Relaxed surfaces of NaLa4Zn2Co2B2 (I4/mmm)

Miller indices refer to the conventional cell with roughly a = 3.6 Å, c = 36.4 Å. A slab's termination, or an adsorbate's site, needn't be the most stable one. Unless it was free, the lattice is the bulk crystal's, which may come from another functional.

A (001) slab (2 B, 2 Co, 4 La, 1 Na and 2 Zn atoms, net moment 0.7 μB), relaxed in r2SCAN+rVV10 with the first 6 atoms held:
11
Lattice="3.574 0 0 0 3.574 0 0 0 31.6764" pbc="T T F"
Zn 0 0 12.726
La 1.787 1.787 14.886
B 0 0 16.495
Co 1.787 0 17.36
Co 0 1.787 17.36
B 1.787 1.787 18.225
Na 0 0 7.836
La 1.787 1.787 10.86
La 0 0 19.831
Zn 1.787 1.787 21.996
La 0 0 23.813

A (107) slab (8 B, 8 Co, 16 La, 4 Na and 8 Zn atoms, net moment 1.1 μB), relaxed in r2SCAN+rVV10 with the first 20 atoms held:
44
Lattice="3.574 0 0 -1.787 22.8148 0 0 0 27.0493" pbc="T T F"
Co 1.787 6.019 11.283
La 1.787 2.97 11.421
Zn 0 0.184 11.731
La 0 13.411 11.856
Na 1.787 16.936 12.03
La 0 20.461 12.204
Zn 1.787 10.874 12.329
La 0 8.087 12.639
Co 0 5.039 12.777
B 1.787 5.762 13.252
B 0 3.336 13.798
Co 1.787 4.059 14.272
La 1.787 1.011 14.41
Zn 1.787 21.039 14.72
La 0 11.452 14.845
Na 1.787 14.977 15.019
La 0 18.502 15.193
Zn 1.787 8.914 15.318
La 0 6.128 15.628
Co 0 3.079 15.766
B 0 7.5 7.889
La 1.787 5.082 8.409
Co 1.787 7.838 8.371
Zn 0 2.344 8.862
Na 1.787 18.738 8.916
La 0 14.88 8.965
La 0 9.951 9.137
La 0 22.627 9.252
Zn 1.787 12.527 9.557
Co 0 7.017 9.848
B 1.787 7.719 10.295
B 0 5.277 10.785
B 1.787 3.821 16.265
B 0 1.379 16.754
Co 1.787 2.081 17.201
Zn 1.787 19.386 17.492
La 0 9.286 17.797
La 0 21.962 17.913
Na 1.787 13.175 18.133
La 0 17.033 18.084
Zn 1.787 6.754 18.187
La 0 4.016 18.64
Co 0 1.26 18.678
B 1.787 1.598 19.16
